Relaxed point defects in Zr2TiN (Immm)

Each is one defect in a periodic cell, named by the atoms that it adds and removes. Nearby atoms may have rearranged, and its site needn't be the most stable one. Unless it was free, the lattice is the bulk crystal's, which may come from another functional.

One N vacancy (N14Ti15Zr30), relaxed in r2SCAN:
59
Lattice="0 0 -9.9653 -8.3156 -6.1255 4.9826 -8.3156 6.1255 -4.9826" pbc="T T T"
Zr -11.644 2.043 -11.491
Zr -8.314 2.031 -11.489
Zr -4.991 2.031 -11.489
N -13.313 2.046 -9.965
N -9.979 2.044 -9.965
N -3.326 2.044 -9.965
N -6.652 2.05 -9.965
Ti -9.952 4.092 -9.965
Ti -6.652 4.106 -9.965
Zr -11.644 2.043 -8.44
Zr -8.314 2.031 -8.442
Zr -4.991 2.031 -8.442
Zr -9.977 -4.083 -6.508
Zr -6.652 -4.13 -6.527
Zr -13.298 0 -6.524
Zr -9.983 0 -6.505
Zr -6.652 0 -6.504
Zr -3.322 0 -6.505
Zr -0.007 0 -6.524
Zr -9.977 4.083 -6.508
Zr -6.652 4.13 -6.527
N -8.308 -4.079 -4.983
Ti -11.668 -2.033 -4.983
Ti -8.312 -2.041 -4.983
Ti -4.993 -2.041 -4.983
N -11.628 0 -4.983
N -8.32 0 -4.983
N -4.985 0 -4.983
N -1.677 0 -4.983
Ti -11.668 2.033 -4.983
Ti -8.312 2.041 -4.983
Ti -4.993 2.041 -4.983
N -8.308 4.079 -4.983
Zr -9.977 -4.083 -3.457
Zr -9.983 0 -3.46
Zr -6.652 0 -3.462
Zr -3.322 0 -3.46
Zr -9.977 4.083 -3.457
Zr -6.652 -4.13 -3.438
Zr -13.298 0 -3.442
Zr -0.007 0 -3.442
Zr -6.652 4.13 -3.438
Zr -11.644 -2.043 -1.525
Zr -8.314 -2.031 -1.523
Zr -4.991 -2.031 -1.523
Ti -9.952 -4.092 0
Ti -6.652 -4.106 0
N -6.652 -2.05 0
N -13.313 -2.046 0
N -9.979 -2.044 0
N -3.326 -2.044 0
Ti -13.296 0 0
Ti -9.988 0 0
Ti -6.652 0 0
Ti -3.317 0 0
Ti -0.009 0 0
Zr -11.644 -2.043 1.525
Zr -8.314 -2.031 1.523
Zr -4.991 -2.031 1.523

One interstitial He atom (HeN4Ti4Zr8), relaxed in r2SCAN with the lattice free:
17
Lattice="-1.6645 2.0166 5.1278 -4.999 2.0218 -5.1314 -6.6634 -4.0384 0.0003" pbc="T T T"
Zr -6.632 -0.114 -3.705
He -6.631 1.969 -2.658
Zr -8.297 -2.057 -1.67
Zr -8.382 1.979 -1.621
Zr -4.877 1.973 -1.61
N -9.938 -2.056 -0.078
N -6.626 -2.057 -0.113
Ti -9.992 -0.039 -0.105
Ti -6.605 -0.042 -0.109
Ti -3.297 -0.041 -0.095
N -6.626 1.976 -0.132
Zr -8.289 -1.994 1.419
Zr -4.978 -2.059 1.478
Zr -4.964 1.977 1.48
Zr -6.63 -0.029 3.469
Ti -8.295 -2.061 5.024
N -5 -0.045 5.054

One interstitial C atom (CN16Ti16Zr32), relaxed in r2SCAN with the lattice free:
65
Lattice="6.6398 8.1758 0 6.6398 -8.1758 0 -6.6398 0 -10.0048" pbc="T T T"
N -3.335 -2.046 -9.972
N 0 -2.046 -9.981
N 3.334 -2.046 -9.972
Zr 1.673 -6.113 -8.512
Zr -1.679 -2.046 -8.466
Zr 1.678 -2.046 -8.466
Zr -1.674 2.022 -8.512
Zr 1.673 2.022 -8.512
Zr 4.966 2.062 -8.512
Zr 5.052 -2.046 -8.444
Zr 1.587 6.13 -8.444
C 6.639 -2.046 -6.726
Zr 0 -4.107 -6.524
Zr 3.297 -4.14 -6.536
Zr -3.298 0.049 -6.536
Zr 0 0.016 -6.524
Zr 3.297 0.049 -6.536
Zr 6.639 0.146 -6.545
Zr 0 3.938 -6.545
Zr 3.342 4.036 -6.536
Ti 5.13 -2.046 -5.183
Ti 8.149 -2.046 -5.183
N 1.664 -4.083 -4.995
N 4.989 -4.102 -5.019
Ti -1.646 -2.046 -5.031
Ti 1.645 -2.046 -5.031
N -1.665 -0.008 -4.995
N 1.664 -0.008 -4.995
N 4.989 0.011 -5.019
N 8.29 0.011 -5.019
N 1.65 4.074 -5.019
N 4.975 4.093 -4.995
Ti 4.957 -6.147 -4.939
Ti 1.682 2.029 -4.939
Ti 4.957 2.056 -4.939
Ti 8.322 2.056 -4.939
Zr 6.639 -4.053 -3.459
Zr 3.342 -4.029 -3.484
Zr 3.342 -0.062 -3.484
Zr 9.937 -0.062 -3.484
Zr 0 -0.016 -3.47
Zr 6.639 -0.038 -3.459
Zr 3.297 4.147 -3.484
Zr 6.639 4.1 -3.469
Zr 4.982 -6.124 -1.557
Zr 4.982 2.033 -1.557
Zr 8.297 2.033 -1.557
Zr 1.657 2.052 -1.557
Zr 1.672 -2.046 -1.525
Zr 4.977 -2.046 -1.508
Zr 8.302 -2.046 -1.508
Zr 4.967 6.13 -1.525
N 6.639 -6.119 -0.026
Ti 6.639 -4.082 -0.007
Ti 0 0.016 -0.049
Ti 3.305 -0.004 -0.012
Ti 6.639 -0.01 -0.007
Ti 9.974 -0.004 -0.012
N 3.32 2.042 -0.045
N 6.639 2.028 -0.026
N 9.959 2.042 -0.045
Ti 3.334 4.088 -0.012
Ti 6.639 4.068 -0.049
Ti 9.945 4.088 -0.012
N 6.639 6.13 -0.011

One interstitial B atom (BN16Ti16Zr32), relaxed in r2SCAN with the lattice free:
65
Lattice="6.6389 8.1839 0 6.6388 -8.1839 0 -6.6388 0 -10.0294" pbc="T T T"
Ti -3.302 -0.007 -10.027
Ti 0 -0.007 -10.027
Ti 3.471 -0.007 -9.931
Ti 6.505 -0.007 -9.931
Zr 1.678 -6.106 -8.516
Zr 4.988 -2.254 -8.516
Zr -1.651 -2.066 -8.522
Zr 1.659 -2.092 -8.516
Zr -1.651 2.052 -8.522
Zr 1.659 2.078 -8.516
Zr 4.988 2.24 -8.516
Zr 1.678 6.092 -8.516
B 4.988 -0.007 -8.312
Zr -3.33 -0.007 -6.565
Zr 0.028 -0.007 -6.565
Zr 3.372 -0.007 -6.566
Zr 6.604 -0.007 -6.566
Zr 0.022 -4.069 -6.523
Zr 3.315 -4.129 -6.523
Zr 0.022 4.054 -6.523
Zr 3.315 4.115 -6.523
N -1.651 -0.007 -5.052
N 1.668 -4.099 -4.99
N 4.988 -4.113 -5.006
Ti 1.676 -2.053 -5.013
Ti 4.988 -2.071 -4.991
Ti -1.651 -2.046 -5.016
N 1.675 -0.007 -5.042
N 4.988 -0.007 -5.013
N 8.301 -0.007 -5.042
Ti -1.651 2.031 -5.016
Ti 1.676 2.039 -5.013
Ti 8.299 2.039 -5.013
Ti 4.988 2.057 -4.991
N 1.668 4.085 -4.99
N 4.988 4.099 -5.006
Ti 1.66 6.131 -5.013
Zr 3.33 -4.098 -3.474
Zr 6.645 -4.098 -3.474
Zr 0.006 -0.007 -3.512
Zr 3.318 -0.007 -3.491
Zr 6.658 -0.007 -3.491
Zr 9.969 -0.007 -3.512
Zr 3.33 4.084 -3.474
Zr 6.645 4.084 -3.474
Zr 4.988 -6.155 -1.575
Zr 4.988 6.141 -1.575
Zr 1.648 -2 -1.546
Zr 4.988 -2.042 -1.547
Zr 8.327 -2 -1.546
Zr 1.648 1.986 -1.546
Zr 4.988 2.028 -1.547
Zr 8.327 1.986 -1.546
Ti 3.295 -4.077 -0.085
Ti 6.68 -4.077 -0.085
Ti 3.295 4.063 -0.085
Ti 6.68 4.063 -0.085
N 6.639 -6.123 -0.015
N 9.975 -2.075 -0.015
N 3.319 -2.043 -0.018
N 6.656 -2.043 -0.018
N 3.319 2.029 -0.018
N 6.656 2.029 -0.018
N 9.975 2.061 -0.015
N 6.639 6.108 -0.015

One interstitial O atom (N16OTi16Zr32), relaxed in r2SCAN with the lattice free:
65
Lattice="6.6496 8.1646 0 6.6496 -8.1646 0 -6.6496 0 -9.9723" pbc="T T T"
N 0 -2.043 -9.957
N 0 6.122 -9.97
N -3.339 -2.043 -9.941
N 3.339 -2.043 -9.94
Zr 1.669 -6.119 -8.47
Zr -1.67 2.034 -8.47
Zr 1.669 2.034 -8.47
Zr 4.98 2.045 -8.47
Zr -1.664 -2.043 -8.438
Zr 1.664 -2.043 -8.438
Zr 5.027 -2.043 -8.422
Zr 1.622 6.122 -8.422
O 6.649 -2.043 -6.695
Zr 0 -4.107 -6.508
Zr 3.305 -4.109 -6.524
Zr -3.306 0.023 -6.524
Zr 0 0.021 -6.508
Zr 3.305 0.023 -6.524
Zr 6.649 0.132 -6.515
Zr 0 3.947 -6.515
Zr 3.344 4.056 -6.524
Ti 5.087 -2.043 -5.168
Ti 1.561 6.122 -5.168
N 1.663 -4.081 -4.981
N 4.994 -4.086 -5.003
Ti -1.643 -2.043 -5.018
Ti 1.642 -2.043 -5.018
N -1.664 -0.005 -4.981
N 1.663 -0.005 -4.981
N 4.994 0 -5.003
N 8.304 0 -5.003
N 1.655 4.079 -5.003
N 4.985 4.084 -4.981
Ti 4.968 -6.132 -4.941
Ti 1.68 2.032 -4.941
Ti 4.968 2.047 -4.941
Ti 8.33 2.047 -4.941
Zr 3.345 -4.031 -3.476
Zr 6.649 -4.037 -3.454
Zr 3.345 -0.055 -3.476
Zr 9.954 -0.055 -3.476
Zr 0 -0.016 -3.454
Zr 6.649 -0.048 -3.454
Zr 3.304 4.134 -3.476
Zr 6.649 4.095 -3.454
Zr 4.988 -6.114 -1.547
Zr 1.665 -2.043 -1.513
Zr 4.98 -2.043 -1.507
Zr 8.318 -2.043 -1.507
Zr 4.988 2.028 -1.547
Zr 8.31 2.028 -1.547
Zr 1.661 2.051 -1.547
Zr 4.983 6.122 -1.513
N 6.649 -6.115 -0.022
Ti 6.649 -4.079 -0.008
Ti 0 0.012 -0.037
Ti 3.313 -0.003 -0.009
Ti 6.649 -0.007 -0.008
Ti 9.985 -0.003 -0.009
N 3.324 2.039 -0.035
N 6.649 2.029 -0.022
N 9.974 2.039 -0.035
Ti 3.336 4.082 -0.009
Ti 6.649 4.067 -0.037
Ti 9.963 4.082 -0.009

One interstitial F atom (FN16Ti16Zr32), relaxed in r2SCAN with the lattice free:
65
Lattice="6.665 8.1687 0 6.6649 -8.1687 0 -6.6649 0 -9.9704" pbc="T T T"
N -0.012 6.131 -9.925
Zr 1.658 -6.122 -8.46
Zr -1.669 -2.038 -8.451
Zr 1.645 -2.038 -8.451
Zr 4.94 -2.038 -8.462
Zr -1.681 2.047 -8.46
Zr 1.658 2.046 -8.46
Zr 4.984 2.047 -8.46
Zr 1.701 6.131 -8.462
F 6.653 -2.038 -6.806
Zr -0.012 -4.103 -6.509
Zr 3.313 -4.084 -6.516
Zr -3.337 0.008 -6.516
Zr -0.012 0.028 -6.509
Zr 3.313 0.008 -6.516
Zr 6.653 0.191 -6.501
Zr -0.012 3.902 -6.501
Zr 3.328 4.085 -6.516
Ti 4.965 -6.13 -4.951
N 1.651 -4.077 -4.985
N 4.988 -4.08 -4.991
Ti -1.672 -2.038 -4.993
Ti 1.648 -2.038 -4.993
Ti 4.974 -2.038 -4.991
N -1.675 0.002 -4.985
N 1.651 0.002 -4.985
N 4.988 0.004 -4.991
N 8.319 0.004 -4.991
Ti 1.677 2.039 -4.951
Ti 4.965 2.054 -4.951
Ti 8.342 2.054 -4.951
N 1.654 4.089 -4.991
N 4.99 4.091 -4.985
Ti 1.668 6.131 -4.991
Zr 3.323 -4.065 -3.462
Zr 6.653 -4.08 -3.459
Zr -0.012 -0.012 -3.453
Zr 3.323 -0.01 -3.462
Zr 6.653 0.004 -3.459
Zr 9.983 -0.01 -3.462
Zr 3.318 4.104 -3.462
Zr 6.653 4.106 -3.453
Zr 4.987 -6.119 -1.538
Zr 1.644 -2.038 -1.518
Zr 4.992 -2.038 -1.53
Zr 8.314 -2.038 -1.53
Zr 1.654 2.049 -1.538
Zr 4.987 2.044 -1.538
Zr 8.319 2.044 -1.538
Zr 4.998 6.131 -1.518
Ti 6.653 -8.158 -0.018
N 6.653 -6.118 -0.017
Ti 3.324 -4.081 -0.012
Ti 6.653 -4.081 -0.008
Ti 9.982 -4.081 -0.012
N 3.333 -2.038 -0.013
N 6.653 -2.038 0
N 9.974 -2.038 -0.013
Ti 3.324 0.006 -0.012
Ti 6.653 0.006 -0.008
Ti 9.982 0.006 -0.012
N 3.321 2.047 -0.02
N 6.653 2.043 -0.017
N 9.986 2.047 -0.02
Ti 6.653 4.083 -0.018
